Relaxed structures: In0.4375Al0.5Ga0.0625As0.75Sb0.25/In0.4375Al0.5Ga0.0625As0.25Sb0.75 on GaSb(001)

Each layer is strained to the substrate's lattice, and an alloy is one quasirandom cell.

Bulk In0.4375Al0.5Ga0.0625As0.75Sb0.25, strained in its (001) plane (8 Al, 12 As, 1 Ga, 7 In and 4 Sb atoms), relaxed in r2SCAN+rVV10:
32
Lattice="8.6394 0 0 0 8.6394 0 0 0 11.5964" pbc="T T T"
Al 4.458 4.338 0.589
Ga 8.485 4.357 0.621
In 4.362 8.62 0.667
In 8.584 8.606 0.698
Sb 2.169 4.308 1.961
As 2.172 0.025 2.146
As 6.436 4.425 2.067
As 6.454 8.555 2.247
Al 6.375 6.453 3.52
In 6.454 2.211 3.588
In 2.189 2.138 3.728
In 2.292 6.519 3.654
Sb 8.513 6.393 5.043
As 8.587 2.243 5.144
As 4.501 6.479 5.144
As 4.383 2.149 5.244
Al 4.471 4.331 6.498
Al 4.485 8.615 6.535
In 8.503 0.057 6.605
Al 8.491 4.24 6.568
Sb 2.172 4.399 7.868
As 6.462 4.297 8.011
Sb 2.265 8.558 8.025
As 6.369 0.011 8.145
Al 6.449 2.186 9.416
Al 6.46 6.446 9.381
In 2.177 2.22 9.577
Al 2.165 6.416 9.552
As 4.364 6.382 10.778
As 8.584 6.397 10.762
As 8.479 2.243 10.873
As 4.479 2.252 10.889

Bulk In0.4375Al0.5Ga0.0625As0.25Sb0.75, strained in its (001) plane (8 Al, 4 As, 1 Ga, 7 In and 12 Sb atoms), relaxed in r2SCAN+rVV10:
32
Lattice="8.6394 0 0 0 8.6394 0 0 0 12.5646" pbc="T T T"
Al 8.572 4.467 0.715
Al 4.358 4.35 0.807
In 8.609 8.545 0.895
Al 4.339 8.595 0.999
Sb 2.141 4.436 2.255
As 2.248 8.533 2.324
Sb 6.478 4.334 2.372
As 6.383 8.622 2.416
Al 6.438 2.049 3.801
In 2.211 2.074 3.834
Al 2.22 6.596 3.829
Al 6.438 6.585 3.822
Sb 0 6.544 5.261
Sb 8.534 2.092 5.365
Sb 4.344 6.52 5.454
Sb 4.442 2.105 5.566
In 8.608 4.35 6.955
Al 4.366 4.359 7.003
Ga 4.439 8.574 7.135
In 8.519 8.595 7.12
Sb 2.237 4.346 8.559
Sb 2.238 8.609 8.592
Sb 6.415 4.432 8.67
As 6.399 8.502 8.688
In 6.431 2.056 10.16
In 2.212 2.16 10.257
Al 6.531 6.576 10.256
In 2.099 6.477 10.356
As 8.503 6.457 11.789
Sb 8.614 2.217 11.875
Sb 4.434 6.532 11.895
Sb 4.348 2.1 12.009

A superlattice of the two layers (24 Al, 24 As, 3 Ga, 21 In and 24 Sb atoms), relaxed in r2SCAN:
96
Lattice="8.6394 0 0 0 8.6394 0 0 0 36.2415" pbc="T T T"
Al 4.44 4.338 0.588
Ga 8.505 4.372 0.63
In 4.312 0.02 0.73
In 8.625 8.613 0.832
Sb 2.177 4.309 2.006
As 6.433 4.425 2.07
As 2.186 0.04 2.287
As 6.429 8.571 2.294
In 6.449 2.224 3.644
Al 6.362 6.453 3.552
In 2.301 6.502 3.733
In 2.192 2.171 3.82
Sb 8.499 6.383 5.086
As 8.577 2.255 5.213
As 4.512 6.471 5.208
As 4.391 2.163 5.318
Al 8.481 4.247 6.636
Al 4.475 4.336 6.572
Al 4.485 8.616 6.594
In 8.501 0.05 6.654
Sb 2.168 4.404 7.932
As 6.46 4.3 8.08
Sb 2.263 8.554 8.086
As 6.37 0.009 8.202
Al 6.456 6.445 9.441
Al 6.448 2.187 9.473
In 2.178 2.221 9.639
Al 2.167 6.415 9.622
As 4.371 6.374 10.849
As 8.574 6.391 10.82
As 8.471 2.243 10.929
As 4.486 2.254 10.951
Al 4.469 4.332 12.266
Ga 8.469 4.354 12.279
In 4.378 8.619 12.323
In 8.564 8.601 12.341
Sb 2.16 4.302 13.602
As 2.162 0.02 13.748
As 6.441 4.415 13.771
As 6.459 8.546 13.926
Al 6.378 6.456 15.226
In 2.175 2.112 15.336
In 6.464 2.186 15.3
In 2.277 6.533 15.263
Sb 8.549 6.393 16.735
As 8.634 2.201 16.831
As 4.446 6.498 16.787
As 4.329 2.117 16.881
Al 4.346 4.325 18.065
Al 8.63 4.213 18.224
Al 4.367 8.611 18.214
In 8.606 0.034 18.344
Sb 2.223 4.38 19.649
As 2.317 8.562 19.633
Sb 6.427 4.283 19.705
As 6.331 0.007 19.75
Al 2.245 6.606 21.128
Al 6.43 6.574 21.114
In 2.288 2.042 21.223
Al 6.385 2.039 21.17
Sb 0.007 6.543 22.547
Sb 8.542 2.086 22.665
Sb 4.354 6.517 22.775
Sb 4.461 2.097 22.988
In 8.61 4.349 24.262
Al 4.367 4.378 24.356
In 8.523 8.589 24.428
Ga 4.447 8.546 24.486
Sb 2.232 4.353 25.893
Sb 2.237 8.602 25.92
Sb 6.424 4.441 26.006
As 6.411 8.495 26.015
In 6.423 2.05 27.485
In 2.225 2.159 27.584
Al 6.527 6.586 27.591
In 2.106 6.481 27.692
As 8.502 6.477 29.096
Sb 8.614 2.212 29.183
Sb 4.436 6.551 29.25
Sb 4.352 2.096 29.361
Al 8.556 4.481 30.549
Al 4.373 4.358 30.714
In 8.616 8.547 30.777
Al 4.329 8.602 30.951
Sb 2.101 4.459 32.076
Sb 6.52 4.355 32.256
As 2.208 8.543 32.271
As 6.42 8.626 32.329
Al 6.507 2.069 33.683
In 2.116 2.152 33.699
Al 2.153 6.55 33.721
Al 6.471 6.593 33.741
Sb 4.418 2.22 35.27
Sb 4.311 6.457 35.259
Sb 8.63 6.478 35.28
Sb 8.524 2.192 35.384
